Relaxed surfaces of Mg3Co2Ru (Fd-3m)

Miller indices refer to the conventional cell with roughly a = 11.6 Å. A slab's termination, or an adsorbate's site, needn't be the most stable one. Unless it was free, the lattice is the bulk crystal's, which may come from another functional.

A (111) slab (32 Co, 48 Mg and 16 Ru atoms, net moment 67 μB), relaxed in r2SCAN:
96
Lattice="8.1505 0 0 0 14.1172 0 0 0 27.7298" pbc="T T F"
Ru 2.038 5.886 7.27
Mg 4.409 4.507 7.728
Mg 7.817 4.507 7.728
Mg 2.038 8.624 7.733
Mg 6.113 1.563 7.764
Mg 0.324 11.581 7.78
Mg 3.751 11.581 7.78
Co 2.038 4.411 9.12
Co 0.76 6.623 9.124
Co 3.316 6.623 9.124
Co 4.904 13.647 9.131
Co 7.322 13.647 9.131
Co 6.113 11.596 9.154
Mg 0.416 2.108 9.343
Mg 3.659 2.108 9.343
Mg 6.113 6.358 9.348
Mg 4.492 9.182 9.352
Mg 7.734 9.182 9.352
Mg 2.038 13.414 9.354
Co 6.113 3.534 9.675
Co 2.038 10.582 9.682
Ru 0.006 4.701 10.533
Ru 4.07 4.701 10.533
Ru 2.038 8.231 10.537
Ru 6.113 1.187 10.552
Ru 0.021 11.759 10.562
Ru 4.055 11.759 10.562
Co 2.038 5.888 11.309
Co 6.113 12.939 11.315
Mg 0.403 0.232 11.69
Mg 3.672 0.232 11.69
Mg 2.038 3.068 11.67
Mg 4.477 7.292 11.674
Mg 7.749 7.292 11.674
Mg 6.113 10.128 11.69
Co 4.809 2.767 11.866
Co 7.417 2.767 11.866
Co 6.113 5.024 11.877
Co 0.741 9.844 11.885
Co 3.334 9.844 11.885
Co 2.038 12.11 11.886
Mg 6.113 0.716 13.365
Mg 0.388 4.928 13.352
Mg 3.687 4.928 13.352
Mg 2.038 7.79 13.36
Mg 4.467 11.992 13.376
Mg 7.759 11.992 13.376
Ru 6.113 3.52 13.852
Ru 2.038 10.597 13.878
Mg 0.392 2.125 14.354
Mg 3.684 2.125 14.354
Mg 6.113 6.327 14.37
Mg 4.463 9.189 14.378
Mg 7.763 9.189 14.378
Mg 2.038 13.401 14.365
Co 6.113 2.007 15.844
Co 4.816 4.273 15.845
Co 7.409 4.273 15.845
Co 2.038 9.093 15.853
Co 0.734 11.35 15.864
Co 3.342 11.35 15.864
Mg 2.038 3.989 16.04
Mg 4.478 13.885 16.039
Mg 7.748 13.885 16.039
Mg 0.401 6.825 16.056
Mg 3.674 6.825 16.056
Mg 6.113 11.05 16.06
Co 2.038 1.178 16.414
Co 6.113 8.229 16.42
Ru 4.096 2.358 17.168
Ru 8.13 2.358 17.168
Ru 6.113 5.886 17.193
Ru 4.081 9.416 17.197
Ru 8.145 9.416 17.197
Ru 2.038 12.93 17.178
Co 6.113 3.535 18.047
Co 2.038 10.583 18.055
Mg 6.113 0.704 18.376
Mg 0.417 4.935 18.378
Mg 3.658 4.935 18.378
Mg 2.038 7.76 18.381
Mg 4.492 12.009 18.386
Mg 7.734 12.009 18.386
Co 0.829 0.47 18.599
Co 3.246 0.47 18.599
Co 2.038 2.521 18.576
Co 4.835 7.494 18.606
Co 7.391 7.494 18.606
Co 6.113 9.706 18.61
Mg 4.4 2.536 19.95
Mg 7.826 2.536 19.95
Mg 6.113 5.493 19.997
Mg 0.333 9.61 20.002
Mg 3.742 9.61 20.002
Mg 2.038 12.554 19.966
Ru 6.113 8.231 20.46

A (111) slab (16 Co, 24 Mg and 8 Ru atoms, net moment 33.3 μB), relaxed in r2SCAN with the first 20 atoms held:
48
Lattice="8.1505 0 0 -4.0753 7.0586 0 0 0 27.2193" pbc="T T F"
Co -2.038 5.882 11.307
Mg 4.469 0.227 11.691
Mg 7.757 0.227 11.691
Mg 6.113 3.075 11.691
Co 0.73 2.774 11.903
Co 3.346 2.774 11.903
Co 2.038 5.04 11.903
Mg 2.038 0.722 13.354
Mg -0.394 4.933 13.354
Mg 4.469 4.933 13.354
Ru 2.038 3.529 13.865
Mg -0.394 2.126 14.375
Mg 4.469 2.126 14.375
Mg 2.038 6.337 14.375
Co 2.038 2.019 15.827
Co 0.73 4.284 15.827
Co 3.346 4.284 15.827
Mg -2.038 3.984 16.039
Mg -3.682 6.831 16.039
Mg -0.394 6.831 16.039
Ru -2.038 5.882 7.295
Mg 2.038 1.563 7.753
Mg 0.335 4.512 7.753
Mg 3.74 4.512 7.753
Co -2.038 4.403 9.145
Co -3.319 6.622 9.145
Co -0.757 6.622 9.145
Mg -0.409 2.117 9.37
Mg 4.485 2.117 9.37
Mg 2.038 6.355 9.37
Co 2.038 3.529 9.681
Ru 2.038 1.181 10.559
Ru 0.004 4.703 10.559
Ru 4.071 4.703 10.559
Co 6.113 1.176 16.386
Ru 0.011 2.359 17.184
Ru 4.064 2.359 17.184
Ru 2.038 5.869 17.184
Co 2.038 3.529 18.008
Mg 2.038 0.698 18.376
Mg -0.414 4.945 18.376
Mg 4.49 4.945 18.376
Co 4.926 0.491 18.583
Co 7.3 0.491 18.583
Co 6.113 2.547 18.583
Mg 0.333 2.545 19.953
Mg 3.743 2.545 19.953
Mg 2.038 5.498 19.953

A (110) slab (24 Co, 36 Mg and 12 Ru atoms, net moment 49.1 μB), relaxed in r2SCAN with the first 30 atoms held:
72
Lattice="8.1505 0 0 0 11.5266 0 0 0 26.3097" pbc="T T F"
Co 6.113 0.516 10.949
Co 2.038 11.011 10.949
Mg 0.394 4.322 11.285
Mg 3.682 4.322 11.285
Mg 4.469 7.204 11.285
Mg 7.757 7.204 11.285
Ru 6.113 2.882 11.679
Ru 2.038 8.645 11.679
Mg 0.394 1.441 12.073
Mg 3.682 1.441 12.073
Mg 4.469 10.086 12.073
Mg 7.757 10.086 12.073
Co 6.113 5.247 12.409
Co 2.038 6.279 12.409
Mg 6.113 0.884 13.717
Co 4.805 3.398 13.717
Co 7.421 3.398 13.717
Mg 2.038 3.766 13.717
Ru 0 5.763 13.717
Ru 4.075 5.763 13.717
Mg 6.113 7.761 13.717
Co 0.73 8.129 13.717
Co 3.346 8.129 13.717
Mg 2.038 10.642 13.717
Co 6.113 5.247 15.024
Co 2.038 6.279 15.024
Mg 0.394 1.441 15.361
Mg 3.682 1.441 15.361
Mg 4.469 10.086 15.361
Mg 7.757 10.086 15.361
Mg 0.35 1.424 7.226
Mg 3.726 1.424 7.226
Mg 4.425 10.102 7.226
Mg 7.801 10.102 7.226
Ru 6.113 2.902 7.67
Ru 2.038 8.624 7.67
Mg 0.457 4.274 8.039
Mg 3.618 4.274 8.039
Mg 4.532 7.252 8.039
Mg 7.694 7.252 8.039
Co 6.113 0.584 8.277
Co 2.038 10.943 8.277
Ru 0 0 9.645
Ru 4.075 0 9.645
Mg 2.038 1.972 9.623
Co 4.828 2.38 9.601
Co 7.397 2.38 9.601
Mg 6.113 4.906 9.631
Mg 2.038 6.621 9.631
Co 0.753 9.146 9.601
Co 3.322 9.146 9.601
Mg 6.113 9.554 9.623
Ru 6.113 2.902 15.741
Ru 2.038 8.625 15.741
Mg 0.423 4.319 16.176
Mg 3.652 4.319 16.176
Mg 4.498 7.208 16.176
Mg 7.728 7.208 16.176
Co 6.113 0.489 16.47
Co 2.038 11.038 16.47
Ru 0 0 17.689
Ru 4.075 0 17.689
Mg 6.113 4.821 17.739
Mg 2.038 6.706 17.739
Co 4.862 2.292 17.793
Co 7.364 2.292 17.793
Co 0.786 9.234 17.793
Co 3.289 9.234 17.793
Mg 2.038 1.913 18.003
Mg 6.113 9.614 18.003
Co 6.113 0.812 19.065
Co 2.038 10.715 19.065

A (331) slab (32 Co, 48 Mg and 16 Ru atoms, net moment 68.4 μB), relaxed in r2SCAN with the first 43 atoms held:
96
Lattice="8.1505 0 0 4.0753 17.7637 0 0 0 26.4415" pbc="T T F"
Mg 6.113 12.08 11.026
Co 10.188 17.631 11.062
Ru 6.113 2.337 11.229
Co 2.038 5.812 11.16
Co 6.113 16.627 11.298
Co 6.113 4.807 11.397
Mg 10.188 10.359 11.432
Mg 0.394 1.025 11.943
Mg 3.682 1.025 11.943
Co 3.346 7.912 12.009
Co 8.88 7.912 12.009
Mg 6.113 7.554 12.093
Mg 3.682 12.999 12.499
Mg 8.544 12.999 12.499
Ru 4.075 5.61 12.551
Ru 8.151 5.61 12.551
Ru 6.113 14.491 12.551
Mg 3.682 15.984 12.604
Mg 8.544 15.984 12.604
Mg 2.038 3.665 13.01
Co 4.805 3.307 13.094
Co 7.421 3.307 13.094
Mg 4.469 10.194 13.16
Mg 7.757 10.194 13.16
Mg 6.113 0.861 13.671
Co 2.038 6.412 13.706
Co 6.113 12.356 13.804
Co 6.113 5.407 13.943
Ru 2.038 8.882 13.874
Co 10.188 11.352 14.041
Mg 6.113 16.903 14.076
Mg 4.469 7.57 14.587
Mg 7.757 7.57 14.587
Mg 10.188 14.098 14.737
Co 4.805 14.457 14.653
Co 7.421 14.457 14.653
Mg 3.682 1.78 15.143
Mg 8.544 1.78 15.143
Ru 6.113 3.272 15.196
Mg 3.682 4.765 15.248
Mg 8.544 4.765 15.248
Ru 4.075 12.154 15.196
Ru 8.151 12.154 15.196
Mg 0.357 0.038 7.304
Mg 3.719 0.039 7.305
Mg 3.723 14.967 7.844
Mg 8.503 14.968 7.844
Co 10.189 17.191 8.5
Ru 6.113 13.589 8.62
Co 6.113 15.997 8.679
Mg 6.113 3.711 8.806
Co 4.897 1.327 9.331
Co 7.328 1.327 9.33
Mg 3.621 12.323 9.324
Mg 8.604 12.323 9.324
Mg 2.038 1.062 9.448
Mg 4.421 6.402 9.848
Mg 7.805 6.402 9.848
Ru 4.105 16.849 9.916
Ru 8.121 16.85 9.917
Ru 2.037 7.942 10.018
Mg 4.517 9.397 10.02
Mg 7.709 9.397 10.02
Mg 10.188 14.914 10.337
Co 4.836 14.514 10.387
Co 7.39 14.515 10.387
Mg 3.667 3.626 10.498
Mg 8.558 3.626 10.498
Mg 6.113 10.176 15.678
Co 3.314 9.842 15.802
Co 8.911 9.842 15.802
Mg 8.575 16.715 15.808
Mg 11.802 16.715 15.808
Mg 2.038 7.445 16.342
Co 6.113 1.103 16.444
Co 6.113 12.901 16.408
Ru 6.113 15.403 16.497
Co 10.188 11.888 16.625
Co 2.038 0.15 16.654
Mg 6.113 5.605 16.694
Mg 3.641 14.12 17.248
Mg 8.585 14.12 17.248
Co 4.857 3.162 17.328
Co 7.37 3.162 17.328
Mg 2.038 2.839 17.605
Ru 4.074 0.906 17.734
Ru 8.153 0.906 17.734
Ru 10.188 9.832 17.799
Mg 4.407 11.297 17.878
Mg 7.819 11.297 17.878
Co 4.859 16.466 18.348
Co 7.367 16.466 18.347
Mg 10.189 16.877 18.479
Co 6.114 2.008 18.896
Mg 6.113 14.03 18.867
Co 2.038 0.424 19.262

A (311) slab (24 Co, 36 Mg and 12 Ru atoms, net moment 50.3 μB), relaxed in r2SCAN with the first 30 atoms held:
72
Lattice="8.1505 0 0 -4.0753 13.5161 0 0 0 24.7352" pbc="T T F"
Mg 2.038 7.749 10.488
Co 6.113 4.649 10.574
Mg -0.394 9.474 10.685
Mg 4.469 9.474 10.685
Co 0.73 12.067 10.886
Co 3.346 12.067 10.886
Mg -2.038 11.91 11.219
Ru 6.113 0.614 11.288
Mg 2.038 2.834 11.357
Co -0.73 2.677 11.69
Co 4.805 2.677 11.69
Mg 0.394 5.271 11.89
Mg 3.682 5.271 11.89
Co 2.038 10.096 12.001
Mg -2.038 6.995 12.087
Mg 0.394 0.356 12.759
Mg 3.682 0.356 12.759
Co -2.038 9.656 12.934
Ru 6.113 4.301 13.025
Ru 0 11.059 13.025
Ru 4.075 11.059 13.025
Co 2.038 12.462 13.116
Mg 0.394 8.245 13.292
Mg 3.682 8.245 13.292
Mg 6.113 1.606 13.963
Co -2.038 12.022 14.05
Mg 0.394 3.33 14.161
Mg 3.682 3.33 14.161
Co -0.73 5.924 14.361
Co 4.805 5.924 14.361
Mg -0.293 2.073 7.268
Mg 4.369 2.073 7.267
Co 0.879 4.608 7.438
Co 3.198 4.607 7.438
Mg 6.113 4.447 7.79
Ru 2.039 6.75 7.958
Mg -2.037 8.793 7.976
Co 0.835 8.822 8.194
Co 3.241 8.822 8.194
Mg -0.376 11.355 8.426
Mg 4.452 11.355 8.427
Co 2.038 2.784 8.518
Mg 2.038 13.131 8.654
Mg -0.384 6.493 9.193
Mg 4.46 6.493 9.193
Co 6.113 2.237 9.418
Ru -0.012 3.659 9.554
Ru 4.087 3.66 9.554
Ru 2.038 10.467 9.576
Co 2.038 5.105 9.7
Mg 0.42 0.838 9.821
Mg 3.655 0.839 9.82
Mg 2.038 5.778 14.669
Ru -2.037 8.001 14.788
Mg 2.038 10.17 14.864
Co -0.738 10.11 15.203
Co 4.814 10.11 15.202
Mg 0.406 12.624 15.411
Mg 3.67 12.624 15.411
Mg 2.038 0.917 15.516
Co 6.113 3.975 15.543
Mg 0.393 7.68 16.322
Mg 3.683 7.68 16.322
Co 2.038 3.512 16.38
Ru 0.003 4.939 16.379
Ru 4.072 4.939 16.379
Ru -2.038 11.747 16.385
Co 6.113 6.342 16.633
Mg -0.399 2.293 16.862
Mg 4.475 2.293 16.861
Mg -2.037 9.157 17.317
Co 2.038 5.522 17.524
